Relaxed structures from a DFT study of the reaction HI* → H* + I* on Mo(110) precovered with 6.2 I per nm²

They can include metastable forms and reference structures, such as a clean host or a free molecule. Learned potentials proposed many of the starting structures, and made any amorphous part.

A slab (I7Mo64), relaxed in rev-vdW-DF2 with the first 32 atoms held:
71
Lattice="10.9074 0 0 -3.6358 10.2836 0 0 0 22.5" pbc="T T F"
Mo 0 0 6
Mo 2.727 0 6
Mo 5.454 0 6
Mo 8.181 0 6
Mo -0.909 2.571 6
Mo 1.818 2.571 6
Mo 4.545 2.571 6
Mo 7.272 2.571 6
Mo -1.818 5.142 6
Mo 0.909 5.142 6
Mo 3.636 5.142 6
Mo 6.363 5.142 6
Mo -2.727 7.713 6
Mo 0 7.713 6
Mo 2.727 7.713 6
Mo 5.454 7.713 6
Mo 0.909 1.285 8.226
Mo 3.636 1.285 8.226
Mo 6.363 1.285 8.226
Mo 9.089 1.285 8.226
Mo 0 3.856 8.226
Mo 2.727 3.856 8.226
Mo 5.454 3.856 8.226
Mo 8.181 3.856 8.226
Mo -0.909 6.427 8.226
Mo 1.818 6.427 8.226
Mo 4.545 6.427 8.226
Mo 7.272 6.427 8.226
Mo -1.818 8.998 8.226
Mo 0.909 8.998 8.226
Mo 3.636 8.998 8.226
Mo 6.363 8.998 8.226
Mo 1.831 2.568 10.448
Mo 3.626 5.149 10.405
Mo 5.46 7.701 10.448
Mo 10.893 0.011 10.453
Mo -0.907 2.574 10.47
Mo 4.557 2.56 10.473
Mo 7.261 2.578 10.459
Mo -1.803 5.133 10.461
Mo 6.378 5.134 10.473
Mo 0.906 5.16 10.468
Mo -2.724 7.709 10.475
Mo -0.017 7.724 10.474
Mo 2.708 7.709 10.468
Mo -0.905 10.282 10.475
Mo 1.832 10.272 10.461
Mo 4.542 10.281 10.47
Mo 9.038 1.322 12.546
Mo 5.374 3.913 12.532
Mo 3.685 1.235 12.577
Mo 0.058 3.838 12.556
Mo 2.702 3.862 12.645
Mo 1.869 6.391 12.565
Mo 4.532 6.449 12.645
Mo 7.336 6.398 12.577
Mo -1.889 9.048 12.567
Mo 3.671 8.95 12.555
Mo 0.922 1.295 12.743
Mo 6.359 8.983 12.742
Mo 6.357 1.274 12.755
Mo 8.19 3.865 12.754
Mo -0.904 6.439 12.759
Mo 0.9 8.989 12.759
I 10.128 0.551 14.967
I 2.645 2.27 14.976
I 6.456 3.147 14.957
I -0.931 4.566 15.011
I 6.011 7.033 14.975
I -0.878 8.333 15.004
I 2.657 9.639 15.011
